Relaxed surfaces of RuMgO4 (Cmmm)

Miller indices refer to the conventional cell with roughly a = 6.4 Å, b = 6.6 Å, c = 3.0 Å. A slab's termination, or an adsorbate's site, needn't be the most stable one. Unless it was free, the lattice is the bulk crystal's, which may come from another functional.

A (311) slab (7 Mg, 28 O and 7 Ru atoms), relaxed in r2SCAN:
42
Lattice="5.5072 0 0 2.173 6.8922 0 0 0 27.4006" pbc="T T F"
O 0.268 0.352 7.116
O 1.805 4.977 8.333
Ru 7.627 6.732 8.671
O 2.881 2.123 8.784
Mg 1.282 3.194 8.945
O 5.425 1.836 9.199
O 6.072 6.834 9.648
O 3.389 6.493 9.904
Ru 3.781 1.944 10.283
Mg 4.934 5.342 10.484
O 6.468 4.124 10.629
O 3.656 3.81 10.758
O 2.151 1.945 11.391
O 4.769 1.497 11.724
Mg 0.973 0.392 11.946
Ru 2.094 3.826 12.052
O 4.779 6.106 12.302
O 1.934 5.728 12.489
O 5.969 3.841 13.156
O 3.129 3.46 13.451
Mg 4.791 2.278 13.7
Ru 5.877 5.724 13.7
O 0.945 1.096 13.95
O 3.613 0.715 14.245
O 4.314 5.72 14.911
O 6.975 5.342 15.099
Ru 1.981 0.73 15.349
Mg 3.102 4.164 15.455
O 4.813 3.059 15.676
O 1.924 2.611 16.009
O 0.419 0.746 16.643
O 3.114 0.433 16.771
Mg 6.821 6.107 16.916
Ru 5.801 2.612 17.118
O 2.859 4.955 17.496
O 5.683 4.615 17.753
O 4.156 2.72 18.201
Mg 2.793 1.362 18.455
O 1.194 2.433 18.616
Ru 4.128 4.716 18.729
O 4.442 6.472 19.068
O 3.806 4.204 20.284

A (010) slab (5 Mg, 20 O and 5 Ru atoms), relaxed in r2SCAN:
30
Lattice="3.0708 0 0 0 6.3877 0 0 0 29.9982" pbc="T T F"
O 1.535 0 7.171
Ru 0 0 8.326
O 0 1.845 8.327
O 0 4.543 8.327
Mg 1.535 3.194 8.578
O 1.535 0 9.598
O 1.535 3.194 10.529
Mg 1.535 0 11.678
O 0 1.401 11.72
O 0 4.987 11.72
Ru 0 3.194 11.766
O 1.535 3.194 12.999
O 1.535 0 13.744
Ru 0 0 14.999
O 0 1.788 14.999
Mg 1.535 3.194 14.999
O 0 4.6 14.999
O 1.535 0 16.255
O 1.535 3.194 17
Ru 0 3.194 18.232
Mg 1.535 0 18.32
O 0 1.401 18.279
O 0 4.987 18.279
O 1.535 3.194 19.469
O 1.535 0 20.401
Mg 1.535 3.194 21.42
Ru 0 0 21.672
O 0 1.845 21.671
O 0 4.543 21.671
O 1.535 0 22.827

A (221) slab (12 Mg, 48 O and 12 Ru atoms), relaxed in r2SCAN:
72
Lattice="7.6563 0 0 -0.13 9.1422 0 0 0 25.4195" pbc="T T F"
O 0.55 8.91 6.247
O 5.928 1.301 7.175
O 2.075 3.388 7.4
Ru 7.256 0.178 7.452
O 2.967 0.73 7.741
O 3.096 5.805 7.961
O 6.463 7.762 8.171
Mg 4.466 1.922 8.401
Mg 4.679 6.841 8.423
Ru 2.121 4.467 8.697
O 0.641 5.388 8.778
O 0.589 0.837 8.904
O 4.023 3.667 9.182
Ru 2.449 0.015 9.251
O 4.05 8.329 9.436
O 5.612 5.784 9.773
O 5.617 1.351 9.899
Mg 7.313 6.852 9.885
O 1.487 7.733 9.918
O 1.533 3.296 10.016
Mg 7.421 2.256 10.156
O 3.001 5.415 10.518
O 3.131 1.021 10.637
Ru 4.621 4.584 10.74
O 6.518 3.79 11.015
Ru 5.06 0.038 11.061
O 6.593 8.313 11.156
O 0.495 1.31 11.717
O 0.414 5.959 11.66
Mg 2.214 6.911 11.75
Mg 2.251 2.449 11.774
O 4.136 3.329 11.928
O 3.949 8.003 11.972
O 5.441 5.581 12.366
Ru 7.125 4.726 12.542
O 5.746 0.937 12.579
O 1.312 3.844 12.841
Ru 7.59 0.055 12.877
O 1.488 8.343 13.054
O 2.98 5.921 13.447
O 2.923 1.452 13.491
Mg 4.808 2.332 13.646
O 6.563 3.471 13.702
Mg 4.715 7.012 13.67
O 6.515 7.964 13.76
O 0.336 5.611 14.264
O 0.541 0.991 14.404
Ru 1.998 4.744 14.359
Ru 2.437 0.198 14.679
O 3.928 3.76 14.783
O 3.928 8.508 14.902
Mg 7.294 2.525 15.263
O 5.526 1.485 15.404
O 1.442 3.43 15.521
O 5.442 6.19 15.502
Mg 7.272 7.071 15.535
O 1.316 8.14 15.647
O 2.878 5.594 15.983
O 3.036 1.114 16.237
Ru 4.61 4.766 16.169
O 6.47 3.945 16.516
O 6.288 8.535 16.641
Ru 4.938 0.315 16.722
Mg 2.593 2.859 17.019
Mg 2.25 7.083 16.996
O 0.466 6.162 17.248
O 3.832 8.119 17.459
O 4.092 4.052 17.679
O 4.984 1.393 18.02
Ru 7.459 4.603 17.967
O 1.13 3.481 18.244
O 6.379 5.014 19.173

A (101) slab (8 Mg, 32 O and 8 Ru atoms), relaxed in r2SCAN:
48
Lattice="6.5417 0 0 0 7.0875 0 0 0 25.6559" pbc="T T F"
O 0 1.24 7.016
O 1.937 3.435 7.905
O 4.605 3.435 7.905
Mg 0 3.187 7.999
Ru 0 0.019 8.248
O 0 5.361 8.288
O 3.271 5.721 8.539
Ru 3.271 3.988 8.936
Mg 3.271 0.476 9.437
O 1.266 0.63 9.437
O 5.276 0.63 9.437
O 3.271 2.514 10.044
O 0 2.839 9.957
O 2.051 4.765 10.567
O 4.491 4.765 10.567
Mg 0 4.747 10.783
Ru 0 1.384 11.041
O 3.271 0.048 11.381
O 0 6.741 11.474
Ru 3.271 5.386 11.844
Mg 3.271 2.015 12.067
O 1.236 2.047 12.275
O 5.305 2.047 12.275
O 0 4.267 12.752
O 3.271 3.933 12.904
O 2.035 6.153 13.381
O 4.507 6.153 13.381
Mg 0 6.185 13.589
Ru 0 2.814 13.812
O 3.271 1.459 14.182
O 0 1.065 14.275
Ru 3.271 6.817 14.615
Mg 3.271 3.453 14.873
O 1.22 3.436 15.089
O 5.321 3.436 15.089
O 0 5.687 15.612
O 3.271 5.361 15.699
O 2.005 0.483 16.219
O 4.536 0.483 16.219
Mg 0 0.637 16.219
Ru 0 4.213 16.72
O 0 2.48 17.117
Ru 3.271 1.094 17.408
O 3.271 2.84 17.368
Mg 3.271 5.014 17.657
O 1.334 4.766 17.751
O 5.207 4.766 17.751
O 3.271 6.961 18.64

A (110) slab (6 Mg, 24 O and 6 Ru atoms), relaxed in r2SCAN:
36
Lattice="5.5072 0 0 2.0826 5.0983 0 0 0 28.1308" pbc="T T F"
O 4.714 1.265 6.593
O 2.954 3.885 6.593
Ru 0.073 0.049 7.37
O 1.388 0.932 8.286
O 6.445 4.329 8.455
Mg 6.525 2.568 9.638
Mg 4.844 5.07 9.638
O 4.789 3.217 10.278
O 1.274 0.855 10.683
O 4.079 0.822 10.852
O 2.304 3.466 10.852
Ru 0.07 0.047 11.777
Ru 3.879 2.606 11.82
O 5.468 1.918 12.605
O 3.843 4.336 12.605
O 2.779 1.867 13.013
O 6.7 4.5 13.136
Mg 2.897 0.079 14.065
Mg 1.169 2.653 14.065
O 4.956 3.329 14.995
O 1.287 0.865 15.118
O 4.105 0.813 15.526
O 2.305 3.493 15.526
Ru 0.187 0.126 16.311
Ru 3.997 2.685 16.354
O 5.494 1.909 17.279
O 3.845 4.364 17.279
O 2.793 1.876 17.448
O 6.867 4.613 17.852
Mg 3.048 0.164 18.493
Mg 1.304 2.76 18.493
O 5.211 3.5 19.676
O 2.678 1.799 19.845
Ru 3.993 2.682 20.76
O 4.859 1.466 21.538
O 3.195 3.944 21.538

A (331) slab (8 Mg, 32 O and 8 Ru atoms), relaxed in r2SCAN:
48
Lattice="4.5716 0 0 0.1089 10.2839 0 0 0 26.2647" pbc="T T F"
O 1.112 9.853 6.801
Ru 0.28 9.958 8.246
O 0.876 1.551 8.298
O 3.445 3.221 8.383
O 3.579 8.797 8.404
Mg 2.584 4.606 9.336
O 3.671 0.836 9.634
Ru 4.533 2.488 9.554
O 0.751 4.506 9.581
O 1.39 9.557 9.602
O 3.381 6.243 9.851
Mg 2.445 7.915 9.918
O 1.137 2.239 10.904
O 3.459 3.822 11.003
O 0.909 7.243 11.019
Mg 2.196 0.385 11.056
Ru 4.57 5.465 11.102
O 3.367 8.911 11.342
O 1.17 4.89 12.292
Mg 2.215 3.1 12.434
O 0.914 9.998 12.369
O 3.611 6.523 12.476
Ru 4.602 8.243 12.471
O 3.253 1.325 12.574
O 1.209 7.647 13.691
Ru 4.432 0.729 13.794
O 0.852 2.449 13.788
Mg 2.248 5.873 13.831
O 3.658 9.259 13.895
O 3.292 4.083 13.973
O 1.096 0.062 14.923
O 3.554 1.73 15.246
Ru 4.464 3.507 15.162
Mg 2.267 8.588 15.209
O 1.004 5.151 15.262
O 3.326 6.734 15.36
Mg 2.018 1.058 16.347
O 1.082 2.73 16.414
O 0.792 8.137 16.631
O 3.712 4.467 16.684
Ru 4.501 6.485 16.711
O 3.181 9.7 16.663
Mg 1.878 4.367 16.928
O 0.883 0.176 17.861
O 1.017 5.752 17.881
O 3.587 7.421 17.967
Ru 4.292 9.298 18.018
O 3.46 9.404 19.464

A (130) slab (5 Mg, 20 O and 5 Ru atoms), relaxed in r2SCAN with the first 11 atoms held:
30
Lattice="3.0708 0 0 0 10.1245 0 0 0 25.0356" pbc="T T F"
O 0 2.387 11.032
O 1.535 7.756 11.337
Mg 1.535 1.057 11.486
O 1.535 4.482 11.635
O 0 9.85 11.94
Ru 0 8.159 12.518
O 0 6.467 13.095
O 1.535 1.71 13.401
Mg 1.535 5.136 13.55
O 1.535 8.562 13.698
O 0 3.805 14.004
O 1.445 9.529 7.179
O 0.087 1.397 7.831
Ru 2.743 9.965 8.293
O 0.034 8.205 8.807
O 1.474 3.625 9.285
Mg 1.563 7.12 9.495
O 1.499 0.158 9.596
O 0.089 5.709 9.773
Ru 2.824 4.048 10.397
Ru 3.041 2.071 14.555
O 0.023 0.412 15.276
Mg 1.551 9.229 15.503
O 1.525 2.488 15.75
O 1.546 5.811 15.846
O 0.013 8.119 16.202
Mg 1.547 4.026 16.835
Ru 0.011 6.503 17.025
O 0.011 4.678 17.674
O 1.546 6.818 18.115

A (201) slab (5 Mg, 20 O and 5 Ru atoms), relaxed in r2SCAN with the first 11 atoms held:
30
Lattice="5.5072 0 0 1.6219 5.2629 0 0 0 25.7526" pbc="T T F"
O 2.668 1.969 11.637
Mg 0.996 0.735 11.77
O 5.301 2.363 11.77
O 3.82 4.37 11.77
O 6.454 4.764 11.902
Ru 3.704 2.735 12.876
O 0.955 0.705 13.851
O 3.589 1.099 13.983
O 2.107 3.106 13.983
Mg 6.413 4.734 13.983
O 4.741 3.5 14.115
O 7.043 5.2 6.987
Ru 0.071 0.053 8.641
O 4.472 3.301 9.324
O 3.972 0.425 9.5
O 1.576 3.671 9.5
O 1.261 0.931 9.601
Mg 2.895 2.137 9.684
Ru 5.369 3.964 10.7
Ru 1.961 1.447 15.132
Mg 4.759 3.513 16.082
O 6.4 4.725 16.067
O 3.172 2.342 16.202
O 6.021 1.871 16.329
O 3.562 5.203 16.329
Ru 0.184 0.136 17.535
Mg 2.653 1.959 18.022
O 4.257 0.859 18.242
O 2.074 3.816 18.242
O 1.258 0.929 18.747
